Relaxed point defects in TaKW5S12 (Pm)

Each is one defect in a periodic cell, named by the atoms that it adds and removes. Nearby atoms may have rearranged, and its site needn't be the most stable one. Unless it was free, the lattice is the bulk crystal's, which may come from another functional.

W in place of one K atom (K2S36Ta3W16, charge +3, atomic moments summing to 1.8 μB), loosely relaxed in r2SCAN+rVV10:
57
Lattice="6.3993 -8.1496 0 7.9986 0 -8.3076 4.7999 8.1496 8.3077" pbc="T T T"
S 11.189 -1.556 -6.464
S 14.396 -6.499 -6.374
S 7.976 -1.505 -6.412
W 9.636 0.032 -5.547
W 6.345 0.061 -5.537
S 9.608 -6.548 -3.702
S 9.6 -1.562 -3.733
S 12.81 -1.569 -3.685
S 6.356 -1.535 -3.721
S 12.787 1.545 -3.698
S 6.385 1.566 -3.654
S 9.605 1.55 -3.678
W 4.77 0.015 -2.78
W 7.994 -0.026 -2.808
W 11.196 -0.017 -2.793
W 14.408 0.013 -2.804
S 8.058 -6.503 -0.962
S 8 -1.622 -0.97
S 11.174 -1.589 -0.959
S 17.55 -1.48 -0.952
S 8.032 1.518 -0.964
S 11.13 1.54 -0.959
S 14.395 1.587 -0.969
S 4.74 -1.574 -0.941
S 14.457 -1.512 -0.939
S 4.789 1.557 -0.931
Ta 6.398 -8.139 0.004
W 6.424 -5.202 0.016
W 3.189 0.03 0.034
Ta 6.4 -0.037 -0.017
W 9.587 -0.049 -0.008
Ta 12.778 0.01 -0.015
W 15.998 0.083 0.029
K 6.477 4.077 0.021
K 12.718 4.092 -0.034
S 9.606 -1.58 1.847
S 9.57 1.535 1.804
S 9.582 6.647 1.842
S 6.396 -1.612 1.867
S 12.799 -1.532 1.897
S 6.4 1.522 1.877
S 3.242 1.573 1.875
S 12.774 1.582 1.872
S 15.963 1.626 1.872
W 4.795 -0.024 2.779
W 8.013 -0.029 2.758
W 11.168 0.018 2.765
W 14.396 0.047 2.778
S 8.023 -1.538 4.621
S 11.185 -1.519 4.619
S 7.979 1.572 4.554
S 11.184 1.615 4.562
S 7.969 6.633 4.603
W 9.608 0.071 5.499
W 12.77 0.065 5.492
S 6.416 6.643 7.34
S 9.561 1.659 7.352

W in place of one K atom (K2S36Ta3W16, charge -1, atomic moments summing to 3.2 μB), relaxed in r2SCAN+rVV10:
57
Lattice="6.3993 -8.1496 0 7.9986 0 -8.3076 4.7999 8.1496 8.3077" pbc="T T T"
Ta 14.357 -8.079 -8.291
S 11.159 -1.557 -6.46
S 14.375 -6.541 -6.389
S 7.966 -1.528 -6.424
W 6.362 0.024 -5.513
W 9.586 0.012 -5.525
S 9.587 -6.566 -3.689
S 6.35 -1.561 -3.691
S 9.567 -1.581 -3.713
S 12.766 -1.574 -3.678
S 9.573 1.543 -3.678
S 12.754 1.532 -3.679
S 6.376 1.553 -3.661
W 4.763 0 -2.766
W 7.973 -0.026 -2.796
W 11.154 -0.026 -2.776
W 14.374 -0.009 -2.785
W 8.015 -4.074 -0.955
S 7.999 -6.476 -0.931
S 7.988 -1.679 -0.922
S 4.715 -1.586 -0.937
S 11.144 -1.594 -0.93
S 14.42 -1.556 -0.93
S 17.552 -1.523 -0.925
S 8.001 1.49 -0.929
S 11.125 1.536 -0.935
S 4.762 1.557 -0.922
S 14.391 1.561 -0.948
Ta 6.356 -0.06 0.015
W 3.18 0.02 0.034
W 9.574 -0.043 0.043
Ta 12.768 -0.009 0.008
W 15.979 0.029 0.02
K 6.396 4.059 0.025
K 12.796 4.089 -0.007
S 6.365 -1.61 1.906
S 9.576 -1.591 1.878
S 12.776 -1.555 1.918
S 6.372 1.526 1.895
S 9.556 1.536 1.85
S 3.185 1.566 1.872
S 12.761 1.562 1.896
S 15.972 1.579 1.863
S 9.577 6.62 1.857
W 4.758 -0.023 2.789
W 7.984 -0.03 2.786
W 11.148 0.002 2.796
W 14.389 0.018 2.793
S 7.988 -1.56 4.634
S 11.168 -1.532 4.645
S 7.96 1.554 4.602
S 11.156 1.586 4.618
S 7.966 6.612 4.621
W 9.567 0.03 5.539
W 12.772 0.039 5.51
S 9.532 1.62 7.371
S 6.387 6.66 7.368

W in place of one K atom (K2S36Ta3W16, charge -3, atomic moments summing to 1.6 μB), loosely relaxed in r2SCAN+rVV10:
57
Lattice="6.3993 -8.1496 0 7.9986 0 -8.3076 4.7999 8.1496 8.3077" pbc="T T T"
S 11.166 -1.558 -6.465
S 14.374 -6.547 -6.396
S 7.968 -1.527 -6.423
W 6.344 0.021 -5.525
W 9.594 0.015 -5.53
S 9.59 -6.573 -3.686
S 6.372 -1.554 -3.686
S 9.576 -1.576 -3.715
S 12.765 -1.579 -3.672
S 6.382 1.541 -3.661
S 9.575 1.552 -3.688
S 12.76 1.55 -3.68
W 4.762 -0.01 -2.762
W 8.001 -0.018 -2.772
W 11.16 -0.012 -2.786
W 14.369 -0.008 -2.789
S 8 -6.436 -0.908
W 8.022 -4.071 -0.925
S 7.981 -1.707 -0.919
S 4.724 -1.597 -0.936
S 11.142 -1.584 -0.938
S 14.413 -1.56 -0.93
S 17.555 -1.531 -0.928
S 7.993 1.518 -0.924
S 4.762 1.559 -0.931
S 11.13 1.55 -0.938
S 14.394 1.559 -0.946
Ta 6.366 -8.085 0.01
K 12.695 -4.083 0.039
Ta 6.359 -0.055 0.005
W 3.172 0.017 0.014
W 9.561 -0.029 0.025
Ta 12.766 -0.006 0.004
W 15.976 0.022 0.032
K 12.795 4.085 0.012
S 9.554 1.556 1.841
S 6.367 -1.607 1.897
S 9.567 -1.599 1.852
S 12.765 -1.548 1.918
S 6.373 1.527 1.89
S 3.191 1.567 1.856
S 12.755 1.553 1.903
S 15.964 1.586 1.861
S 9.572 6.599 1.855
W 4.761 -0.022 2.803
W 7.992 -0.028 2.77
W 11.119 0.001 2.8
W 14.398 0.01 2.793
S 7.988 -1.555 4.628
S 11.18 -1.538 4.648
S 7.967 1.549 4.601
S 11.176 1.58 4.634
S 7.972 6.601 4.62
W 9.577 0.026 5.54
W 12.797 0.022 5.538
S 9.535 1.613 7.373
S 6.387 6.636 7.377

W in place of one K atom (K2S36Ta3W16, charge +2, atomic moments summing to 2.6 μB), loosely relaxed in r2SCAN+rVV10:
57
Lattice="6.3993 -8.1496 0 7.9986 0 -8.3076 4.7999 8.1496 8.3077" pbc="T T T"
S 11.187 -1.556 -6.468
S 14.395 -6.474 -6.354
S 7.978 -1.496 -6.43
W 9.637 0.033 -5.551
W 6.342 0.057 -5.544
S 9.596 -6.556 -3.701
S 9.597 -1.56 -3.738
S 12.812 -1.571 -3.686
S 6.356 -1.533 -3.724
S 9.608 1.549 -3.681
S 12.794 1.539 -3.696
S 6.379 1.564 -3.661
W 4.766 0.012 -2.777
W 7.993 -0.021 -2.81
W 11.197 -0.02 -2.795
W 14.414 0.006 -2.801
S 8.077 -6.463 -0.976
S 8.002 -1.618 -0.972
S 11.175 -1.591 -0.96
S 8.03 1.518 -0.961
S 11.14 1.535 -0.957
S 14.403 1.582 -0.965
S 4.735 -1.575 -0.941
S 14.467 -1.527 -0.938
S 17.569 -1.481 -0.94
S 4.784 1.559 -0.93
Ta 6.395 -8.119 0.002
W 6.41 -5.173 0.013
W 3.188 0.03 0.038
Ta 6.396 -0.039 -0.014
W 9.589 -0.048 -0.007
Ta 12.788 0.001 -0.014
W 16.004 0.073 0.033
K 6.468 4.073 0.016
K 12.739 4.09 -0.026
S 9.605 -1.584 1.843
S 9.574 1.531 1.808
S 9.583 6.64 1.842
S 6.397 -1.614 1.869
S 12.8 -1.542 1.896
S 6.403 1.52 1.879
S 3.243 1.576 1.873
S 12.774 1.573 1.872
S 15.959 1.621 1.868
W 4.794 -0.025 2.779
W 8.014 -0.032 2.761
W 11.169 0.01 2.764
W 14.396 0.039 2.781
S 8.029 -1.547 4.624
S 11.184 -1.528 4.618
S 7.987 1.566 4.561
S 11.179 1.61 4.561
S 7.963 6.628 4.61
W 9.615 0.059 5.503
W 12.758 0.058 5.495
S 9.515 1.719 7.324
S 6.401 6.65 7.354

W in place of one K atom (K2S36Ta3W16, charge -2, atomic moments summing to 3.9 μB), relaxed in r2SCAN+rVV10:
57
Lattice="6.3993 -8.1496 0 7.9986 0 -8.3076 4.7999 8.1496 8.3077" pbc="T T T"
Ta 14.361 -8.08 -8.293
S 11.158 -1.566 -6.458
S 14.377 -6.537 -6.394
S 7.972 -1.53 -6.425
W 6.371 0.022 -5.503
W 9.592 0.017 -5.532
S 9.583 -6.574 -3.691
S 6.356 -1.569 -3.682
S 9.565 -1.575 -3.714
S 12.761 -1.569 -3.678
S 12.753 1.536 -3.682
S 6.37 1.563 -3.657
S 9.575 1.553 -3.683
W 4.764 -0.006 -2.765
W 7.969 -0.015 -2.81
W 11.147 -0.017 -2.781
W 14.372 -0.009 -2.785
S 8 -6.467 -0.924
W 8.011 -4.073 -0.927
S 7.99 -1.685 -0.92
S 4.722 -1.591 -0.935
S 11.137 -1.586 -0.926
S 14.413 -1.559 -0.933
S 17.556 -1.527 -0.928
S 8.002 1.496 -0.929
S 11.123 1.542 -0.932
S 4.761 1.555 -0.921
S 14.389 1.564 -0.949
Ta 6.361 -0.06 0.015
W 3.181 0.014 0.043
Ta 12.767 -0.007 0.007
W 15.976 0.026 0.013
K 6.363 4.059 0.024
K 12.792 4.088 0
W 9.571 -0.034 0.078
S 6.368 -1.61 1.905
S 9.571 -1.618 1.874
S 12.772 -1.559 1.913
S 6.377 1.529 1.893
S 3.184 1.579 1.863
S 9.558 1.566 1.859
S 12.759 1.561 1.897
S 15.976 1.572 1.862
S 9.584 6.619 1.855
W 4.753 -0.019 2.786
W 8.002 -0.029 2.775
W 11.132 -0.001 2.789
W 14.391 0.013 2.791
S 7.99 -1.558 4.629
S 11.168 -1.544 4.639
S 7.967 1.551 4.601
S 11.164 1.587 4.62
S 7.97 6.606 4.617
W 9.578 0.027 5.535
W 12.77 0.026 5.507
S 9.536 1.618 7.369
S 6.388 6.651 7.369

W in place of one S atom (K3S35Ta3W16, charge -2, atomic moments summing to 1.5 μB), relaxed in r2SCAN+rVV10:
57
Lattice="6.3993 -8.1496 0 7.9986 0 -8.3076 4.7999 8.1496 8.3077" pbc="T T T"
S 7.952 -1.566 -6.462
S 14.372 -6.604 -6.44
S 11.21 -1.544 -6.421
W 6.346 -0.001 -5.555
W 9.559 -0.032 -5.531
S 9.426 -1.716 -3.797
S 9.611 -6.573 -3.722
S 6.304 -1.579 -3.727
S 9.479 1.539 -3.733
S 6.348 1.554 -3.715
S 12.794 -1.464 -3.598
W 12.807 1.347 -2.987
W 10.885 -0.114 -2.787
W 14.739 -0.123 -2.836
W 4.77 0.008 -2.793
W 7.908 -0.047 -2.848
S 17.574 -1.565 -0.981
S 7.992 1.535 -0.981
S 11.157 1.631 -1.02
S 14.419 1.622 -1.047
S 8.035 -6.574 -0.95
S 7.991 -1.562 -0.94
S 11.158 -1.591 -0.909
S 14.431 -1.58 -0.932
S 4.752 -1.538 -0.92
S 4.758 1.57 -0.922
K 12.812 4.097 -0.06
W 3.187 0.017 0.045
Ta 6.384 0.009 0.04
W 9.609 0.003 -0.03
Ta 12.793 0.05 -0.041
W 15.98 0.007 -0.035
K 6.426 4.046 0.038
K 6.367 -4.059 0.057
S 9.638 -1.55 1.791
S 12.824 -1.529 1.838
S 9.619 1.559 1.804
S 16.001 1.582 1.794
S 9.588 6.602 1.796
S 6.376 -1.535 1.946
S 3.184 1.569 1.941
S 12.814 1.592 1.861
S 6.392 1.568 1.991
W 11.227 0.013 2.741
W 14.424 0.026 2.735
W 8.08 -0.022 2.779
W 4.76 0.042 2.866
S 8.199 -1.731 4.482
S 11.288 -1.574 4.557
S 8.13 1.559 4.556
S 11.245 1.567 4.577
S 8.006 6.607 4.573
W 9.685 -0.039 5.429
W 12.828 0.013 5.492
S 9.585 1.546 7.299
S 6.451 6.602 7.35
Ta 11.195 0 8.272

W in place of one S atom (K3S35Ta3W16, charge -4), loosely relaxed in r2SCAN+rVV10:
57
Lattice="6.3993 -8.1496 0 7.9986 0 -8.3076 4.7999 8.1496 8.3077" pbc="T T T"
Ta 14.387 -8.118 -8.247
S 11.238 -1.464 -6.429
S 14.305 -6.625 -6.295
S 8.027 -1.508 -6.332
W 6.222 -0.095 -5.466
W 9.696 0.105 -5.47
S 6.053 -1.918 -3.828
S 9.925 1.967 -3.844
S 9.604 -6.627 -3.676
S 9.804 -1.509 -3.721
S 12.862 -1.456 -3.713
S 6.464 1.398 -3.539
W 7.808 -0.475 -2.978
W 11.355 0.208 -2.888
W 4.753 -0.115 -2.807
W 14.404 0.123 -2.785
W 8.735 1.26 -1.866
S 11.187 -1.444 -0.995
S 4.84 1.524 -1.004
S 8.031 -6.564 -0.908
S 8.109 -1.677 -0.888
S 4.776 -1.598 -0.898
S 14.395 -1.453 -0.949
S 17.542 -1.506 -0.904
S 11.049 1.659 -0.911
S 14.421 1.688 -0.905
K 12.992 -4.144 -0.335
Ta 6.498 -0.011 -0.113
W 3.219 0.017 0.008
Ta 12.759 0.098 -0.01
W 15.963 0.07 0.03
K 12.717 4.128 0.127
K 6.448 -4.069 0.173
W 9.602 -0.008 0.201
S 12.747 -1.536 1.84
S 3.257 1.632 1.79
S 6.497 1.602 1.753
S 9.494 6.568 1.774
S 6.425 -1.481 1.869
S 9.611 1.63 1.899
S 12.778 1.595 1.941
S 15.954 1.573 1.917
S 9.581 -1.642 1.983
W 8.057 0.043 2.78
W 11.15 0.011 2.803
W 14.364 -0.018 2.773
W 4.858 0.108 2.762
S 4.939 1.752 4.545
S 7.981 -1.473 4.647
S 8.042 1.631 4.611
S 11.205 1.581 4.646
S 7.873 6.55 4.606
S 11.164 -1.522 4.665
W 12.775 0.011 5.563
W 9.593 0.057 5.563
S 9.575 1.62 7.416
S 6.411 6.609 7.419

W in place of one S atom (K3S35Ta3W16, charge +1, atomic moments summing to 0.9 μB), loosely relaxed in r2SCAN+rVV10:
57
Lattice="6.3993 -8.1496 0 7.9986 0 -8.3076 4.7999 8.1496 8.3077" pbc="T T T"
S 11.146 -1.568 -6.483
S 14.394 -6.555 -6.411
S 7.956 -1.518 -6.417
W 9.593 0.005 -5.533
W 6.371 0.055 -5.52
S 9.604 -6.536 -3.69
S 12.792 -1.678 -3.694
S 9.555 -1.571 -3.724
S 6.386 -1.498 -3.679
S 6.404 1.61 -3.68
S 9.658 1.572 -3.72
W 12.786 1.726 -3.701
W 11.205 -0.059 -2.818
W 14.394 -0.058 -2.836
W 8.013 0.042 -2.795
W 4.797 0.059 -2.772
S 8.031 -1.507 -0.952
S 11.217 1.58 -1.003
S 14.389 1.571 -1.008
S 8.033 -6.552 -0.936
S 11.177 -1.559 -0.915
S 4.771 -1.508 -0.934
S 14.424 -1.55 -0.92
S 17.556 -1.533 -0.942
S 4.764 1.609 -0.915
S 8.044 1.6 -0.94
K 6.389 -4.047 -0.05
Ta 6.385 -8.108 -0.005
W 3.198 0.033 0.03
Ta 6.402 0.044 0.021
W 9.618 0.035 0.003
Ta 12.8 0.012 0.019
W 15.988 0.034 0.005
K 6.422 4.089 0.037
K 12.83 4.12 0.107
S 9.629 -1.535 1.828
S 9.608 1.585 1.841
S 15.989 1.607 1.837
S 6.437 -1.564 1.873
S 12.811 -1.523 1.927
S 3.208 1.553 1.919
S 12.796 1.589 1.903
S 9.597 6.643 1.857
S 6.377 1.568 2.003
W 4.776 -0.078 2.827
W 8.043 0.002 2.774
W 11.185 0.033 2.787
W 14.421 0.049 2.79
S 8.046 -1.584 4.578
S 11.206 -1.521 4.628
S 7.968 1.556 4.59
S 11.18 1.589 4.623
S 8.014 6.645 4.622
W 9.587 0.018 5.52
W 12.807 0.048 5.517
S 9.547 1.595 7.35
S 6.429 6.637 7.356

W in place of one S atom (K3S35Ta3W16, charge -1, atomic moments summing to 0.7 μB), loosely relaxed in r2SCAN+rVV10:
57
Lattice="6.3993 -8.1496 0 7.9986 0 -8.3076 4.7999 8.1496 8.3077" pbc="T T T"
S 7.956 -1.568 -6.453
S 14.376 -6.608 -6.432
S 11.209 -1.548 -6.422
W 6.352 -0.004 -5.551
W 9.563 -0.035 -5.526
S 9.431 -1.712 -3.784
S 9.611 -6.575 -3.725
S 6.312 -1.578 -3.718
S 9.481 1.534 -3.73
S 6.354 1.55 -3.709
S 12.785 -1.504 -3.619
W 12.801 1.37 -2.998
W 14.693 -0.105 -2.862
W 10.914 -0.107 -2.801
W 4.771 0.006 -2.792
W 7.917 -0.045 -2.824
S 14.447 1.624 -1.055
S 17.584 -1.574 -0.973
S 7.983 1.542 -0.974
S 11.141 1.636 -1.024
S 8.039 -6.577 -0.95
S 7.986 -1.566 -0.933
S 11.158 -1.58 -0.917
S 14.435 -1.567 -0.95
S 4.751 -1.541 -0.92
S 4.753 1.568 -0.924
W 16.007 0.005 -0.053
W 3.189 0.014 0.047
Ta 6.379 0.009 0.042
W 9.592 0.004 -0.036
Ta 12.793 0.058 -0.049
K 6.417 4.051 0.02
K 12.83 4.096 -0.027
K 6.375 -4.059 0.07
S 9.633 -1.552 1.786
S 12.82 -1.526 1.824
S 9.612 1.559 1.8
S 16.005 1.57 1.791
S 9.588 6.608 1.791
S 6.376 -1.536 1.946
S 3.182 1.567 1.941
S 12.81 1.595 1.855
S 6.391 1.567 1.992
W 11.217 0.013 2.729
W 14.42 0.025 2.731
W 8.077 -0.024 2.779
W 4.759 0.033 2.87
S 8.19 -1.722 4.494
S 11.277 -1.565 4.559
S 8.129 1.554 4.555
S 11.238 1.559 4.579
S 8.006 6.606 4.568
W 9.674 -0.036 5.464
W 12.83 0.012 5.491
S 9.6 1.552 7.307
S 6.455 6.6 7.348
Ta 11.202 -0.002 8.277

W in place of one S atom (K3S35Ta3W16, charge -3, atomic moments summing to 0.7 μB), loosely relaxed in r2SCAN+rVV10:
57
Lattice="6.3993 -8.1496 0 7.9986 0 -8.3076 4.7999 8.1496 8.3077" pbc="T T T"
Ta 14.393 -8.121 -8.258
S 8.034 -1.516 -6.353
S 11.225 -1.47 -6.425
S 14.322 -6.608 -6.325
W 6.266 -0.08 -5.488
W 9.675 0.107 -5.479
S 9.93 1.976 -3.861
S 6.074 -1.89 -3.85
S 9.603 -6.63 -3.675
S 9.76 -1.488 -3.707
S 12.837 -1.456 -3.706
S 6.424 1.389 -3.588
W 7.783 -0.427 -2.926
W 11.326 0.211 -2.874
W 4.743 -0.119 -2.806
W 14.411 0.107 -2.796
W 8.76 1.318 -1.852
S 14.393 -1.458 -0.954
S 11.185 -1.445 -0.995
S 4.844 1.517 -1.004
S 8.042 -6.573 -0.919
S 8.108 -1.672 -0.874
S 4.788 -1.599 -0.892
S 17.546 -1.515 -0.906
S 11.07 1.676 -0.906
S 14.422 1.662 -0.922
K 12.942 -4.115 -0.247
Ta 6.51 -0.008 -0.092
W 3.23 0.015 0.011
Ta 12.759 0.09 -0.006
W 15.971 0.062 0.023
K 6.448 -4.069 0.144
K 12.757 4.127 0.11
W 9.607 -0.003 0.185
S 12.748 -1.536 1.845
S 3.247 1.625 1.794
S 6.492 1.597 1.775
S 9.508 6.585 1.785
S 6.419 -1.49 1.872
S 9.606 1.615 1.905
S 12.771 1.591 1.943
S 15.96 1.561 1.906
S 9.587 -1.631 1.976
W 8.051 0.035 2.794
W 11.156 0.009 2.82
W 14.36 -0.013 2.779
W 4.845 0.099 2.765
S 7.985 -1.493 4.647
S 8.042 1.623 4.614
S 4.931 1.729 4.55
S 7.884 6.547 4.599
S 11.165 -1.536 4.666
S 11.202 1.58 4.652
W 9.594 0.045 5.561
W 12.777 0.004 5.55
S 9.577 1.611 7.407
S 6.424 6.607 7.411

S in place of one Ta atom (K3S37Ta2W15, charge +3), relaxed in r2SCAN+rVV10:
57
Lattice="6.3993 -8.1496 0 7.9986 0 -8.3076 4.7999 8.1496 8.3077" pbc="T T T"
S 11.159 -1.542 -6.493
S 14.438 -6.608 -6.359
S 8.038 -1.543 -6.354
W 6.372 0.001 -5.492
W 9.617 -0.002 -5.443
S 9.649 -6.568 -3.724
S 6.41 -1.565 -3.687
S 9.611 -1.577 -3.651
S 12.774 -1.56 -3.697
S 6.404 1.567 -3.686
S 9.611 1.583 -3.657
S 12.778 1.556 -3.703
W 4.816 -0.004 -2.801
W 8.015 0.005 -2.795
W 11.195 0.004 -2.776
W 14.373 -0.002 -2.791
S 8.128 -6.62 -1.011
S 4.829 -1.585 -0.976
S 17.513 -1.544 -1.011
S 4.819 1.569 -0.975
S 14.407 1.565 -0.952
S 8.051 -1.55 -0.95
S 11.159 -1.554 -0.929
S 14.4 -1.566 -0.948
S 8.041 1.566 -0.947
S 11.161 1.569 -0.931
K 6.539 -4.099 -0.05
W 3.257 -0.013 -0.082
Ta 6.412 -0.002 -0.005
W 9.598 0.009 0.036
Ta 12.79 0.006 0.009
W 15.946 -0.001 0.005
K 6.382 4.077 0.049
K 12.865 4.099 -0.044
S 18.543 0.006 0.371
S 3.164 1.526 1.809
S 6.389 -1.561 1.89
S 9.606 -1.562 1.86
S 12.779 -1.546 1.916
S 6.385 1.548 1.894
S 9.601 1.571 1.866
S 12.781 1.561 1.916
S 15.985 1.57 1.85
S 9.585 6.581 1.851
W 4.761 -0.007 2.764
W 8.016 -0.002 2.769
W 11.167 0.006 2.819
W 14.413 0.003 2.786
S 7.947 -1.573 4.586
S 7.946 1.57 4.586
S 8.05 6.564 4.577
S 11.199 -1.536 4.672
S 11.202 1.537 4.68
W 9.51 -0.001 5.475
W 12.909 -0.004 5.501
S 9.516 1.545 7.3
S 6.528 6.6 7.293

S in place of one Ta atom (K3S37Ta2W15, charge -3), loosely relaxed in r2SCAN+rVV10:
57
Lattice="6.3993 -8.1496 0 7.9986 0 -8.3076 4.7999 8.1496 8.3077" pbc="T T T"
S 14.417 -6.594 -6.378
S 8.017 -1.561 -6.379
S 11.183 -1.555 -6.436
W 6.4 -0.001 -5.532
W 9.607 -0.004 -5.491
S 9.625 -6.594 -3.706
S 6.409 -1.556 -3.691
S 9.595 -1.563 -3.665
S 12.746 -1.553 -3.679
S 6.412 1.55 -3.688
S 9.592 1.555 -3.665
S 12.742 1.556 -3.681
W 4.819 -0.002 -2.776
W 8.007 -0.006 -2.763
W 14.371 0.006 -2.832
W 11.168 -0.001 -2.741
S 4.813 -1.592 -0.958
S 14.426 -1.563 -0.963
S 17.614 -1.466 -1.034
S 4.814 1.589 -0.959
S 14.419 1.578 -0.958
S 8.194 -6.523 -0.915
S 8.041 -1.576 -0.92
S 11.163 -1.57 -0.903
S 8.046 1.563 -0.925
S 11.161 1.568 -0.902
W 3.32 -0.001 0.046
Ta 6.405 -0.003 -0.013
W 9.596 -0.004 0.042
Ta 12.799 0.003 0.01
W 15.986 0.006 -0.01
K 6.438 4.089 0.029
K 6.352 -4.151 0.073
K 12.747 4.136 0.072
S 16.029 1.552 1.828
S 9.628 6.602 1.823
S 6.364 -1.561 1.884
S 9.583 -1.555 1.894
S 12.791 -1.56 1.916
S 3.181 1.552 1.872
S 6.363 1.561 1.883
S 9.581 1.555 1.89
S 12.791 1.564 1.916
W 4.754 0.001 2.785
W 7.937 0.001 2.824
W 11.19 0.003 2.829
W 14.432 0.001 2.773
S 7.862 -1.666 4.557
S 7.862 1.675 4.554
S 8.022 6.594 4.601
S 11.178 -1.52 4.69
S 11.181 1.525 4.691
W 9.337 0.005 5.329
W 12.858 0.002 5.563
S 9.614 1.475 7.272
S 6.588 6.526 7.395
S 11.415 -0.005 7.659

S in place of one W atom (K3S37Ta3W14, charge +4), loosely relaxed in r2SCAN+rVV10:
57
Lattice="6.3993 -8.1496 0 7.9986 0 -8.3076 4.7999 8.1496 8.3077" pbc="T T T"
S 14.433 -6.61 -6.417
S 8.034 -1.525 -6.42
S 11.21 -1.511 -6.41
W 6.392 0.006 -5.533
W 9.604 0.005 -5.407
S 9.608 -6.596 -3.698
S 6.435 -1.589 -3.727
S 9.616 -1.593 -3.654
S 6.438 1.6 -3.727
S 9.617 1.6 -3.653
S 12.801 -1.577 -3.618
S 12.802 1.582 -3.618
W 4.885 0.008 -2.864
W 8.012 0.004 -2.813
W 11.188 0.003 -2.777
W 14.412 0.002 -2.781
S 8.01 -6.638 -0.999
S 8.059 -1.576 -0.978
S 17.532 -1.579 -0.973
S 4.801 -1.522 -0.998
S 4.8 1.521 -0.997
S 8.061 1.584 -0.977
S 11.161 -1.559 -0.936
S 14.436 -1.556 -0.938
S 11.161 1.565 -0.937
S 14.436 1.561 -0.94
Ta 6.472 0.005 -0.057
Ta 19.107 0.009 -0.058
K 6.408 -4.074 0.003
K 12.79 -4.065 0.013
W 9.596 0.004 0.014
Ta 12.799 0.004 -0.002
W 16.002 0.004 0.018
K 12.805 4.071 0.007
S 3.126 -0.034 0.051
S 9.582 -1.565 1.831
S 9.581 1.572 1.83
S 16.001 1.565 1.842
S 9.601 6.595 1.844
S 12.795 -1.55 1.896
S 6.369 -1.524 1.897
S 3.215 1.5 1.891
S 6.369 1.53 1.898
S 12.793 1.56 1.894
W 8.011 0.003 2.773
W 11.159 0.004 2.756
W 14.417 0.006 2.783
W 4.794 0.003 2.913
S 7.997 -1.563 4.6
S 11.147 -1.565 4.575
S 7.994 1.568 4.599
S 11.143 1.576 4.573
S 8.009 6.612 4.61
W 12.723 0.009 5.433
W 9.581 0.004 5.508
S 9.527 1.589 7.333
S 6.414 6.644 7.308

S in place of one W atom (K3S37Ta3W14, charge -4), loosely relaxed in r2SCAN+rVV10:
57
Lattice="6.3993 -8.1496 0 7.9986 0 -8.3076 4.7999 8.1496 8.3077" pbc="T T T"
S 14.494 -6.626 -6.473
S 8.104 -1.53 -6.461
S 11.13 -1.472 -6.443
W 6.467 -0.005 -5.571
W 9.597 0.003 -5.208
S 9.669 -6.625 -3.749
S 6.486 -1.563 -3.73
S 6.476 1.555 -3.732
S 9.632 -1.679 -3.561
S 12.778 -1.578 -3.65
S 12.782 1.587 -3.648
S 9.632 1.69 -3.564
W 4.88 -0.01 -2.846
W 8.099 0.004 -2.761
W 14.381 0 -2.765
W 11.165 0.007 -2.743
S 7.989 -6.524 -1.174
S 4.84 -1.595 -1.038
S 17.575 -1.578 -0.984
S 4.831 1.584 -1.045
S 11.177 -1.558 -0.906
S 14.441 -1.575 -0.938
S 8.036 -1.547 -0.915
S 8.036 1.558 -0.915
S 11.186 1.574 -0.899
S 14.449 1.565 -0.933
K 12.741 -4.123 -0.07
K 6.387 -4.058 -0.048
Ta 6.367 0.003 -0.016
W 9.605 0.007 0.028
Ta 12.82 -0.002 0.011
W 16.025 -0.01 -0.006
K 12.855 4.1 0.042
S 2.564 0.014 0.18
S 9.571 -1.555 1.847
S 3.126 1.459 1.84
S 16.064 1.553 1.825
S 9.67 6.576 1.825
S 12.813 -1.571 1.886
S 6.358 -1.548 1.881
S 6.36 1.557 1.883
S 9.577 1.559 1.855
S 12.818 1.552 1.896
W 14.473 -0.013 2.741
W 7.979 0.002 2.774
W 11.163 -0.005 2.774
W 4.775 0.004 2.856
S 11.15 -1.603 4.549
S 7.97 -1.559 4.599
S 7.977 1.553 4.607
S 11.157 1.583 4.559
S 8.075 6.597 4.558
W 12.766 -0.017 5.326
W 9.588 -0.009 5.48
S 6.364 6.475 7.12
S 9.581 1.552 7.326
Ta 11.25 -0.015 8.187

S in place of one W atom (K3S37Ta3W14, charge -6), loosely relaxed in r2SCAN+rVV10:
57
Lattice="6.3993 -8.1496 0 7.9986 0 -8.3076 4.7999 8.1496 8.3077" pbc="T T T"
Ta 7.98 -0.026 -8.162
S 7.846 -2.031 -6.476
S 11.262 -1.52 -6.498
S 14.317 -6.126 -6.421
S 8.852 0.089 -5.977
W 6.513 -0.012 -5.686
S 9.617 -6.582 -3.677
S 6.434 -1.487 -3.732
S 12.75 -1.535 -3.704
S 6.42 1.5 -3.742
S 12.764 1.527 -3.692
S 9.596 -1.518 -3.615
S 9.607 1.564 -3.584
W 14.389 -0.017 -2.789
W 4.798 0.002 -2.745
W 8.042 0.019 -2.696
W 11.188 0.001 -2.7
S 4.822 -1.606 -0.965
S 17.592 -1.565 -0.955
S 4.826 1.623 -0.974
S 8.026 -6.633 -0.915
S 8.053 -1.551 -0.883
S 11.18 -1.584 -0.882
S 14.445 -1.59 -0.931
S 14.463 1.536 -0.93
S 8.05 1.584 -0.868
S 11.19 1.574 -0.873
K 12.888 4.052 -0.279
K 6.467 -4.055 -0.246
W 3.328 0.009 -0.038
Ta 6.406 0.008 0.014
Ta 12.813 -0.013 0.033
W 16.01 -0.027 0.043
K 6.366 4.06 0.045
W 9.627 0.004 0.073
S 3.301 1.574 1.798
S 6.444 -1.579 1.888
S 9.628 -1.57 1.886
S 12.797 -1.594 1.911
S 15.993 1.536 1.89
S 6.455 1.571 1.908
S 9.627 1.565 1.896
S 12.801 1.589 1.899
S 9.592 6.582 1.904
W 4.844 0.002 2.737
W 8.038 -0.009 2.796
W 11.21 -0.002 2.803
W 14.357 -0.005 2.816
S 7.974 -1.589 4.613
S 11.203 -1.558 4.645
S 7.975 1.563 4.624
S 8.022 6.577 4.634
S 11.199 1.544 4.65
W 9.551 -0.013 5.495
W 12.834 -0.005 5.51
S 9.595 1.519 7.365
S 6.444 6.627 7.39
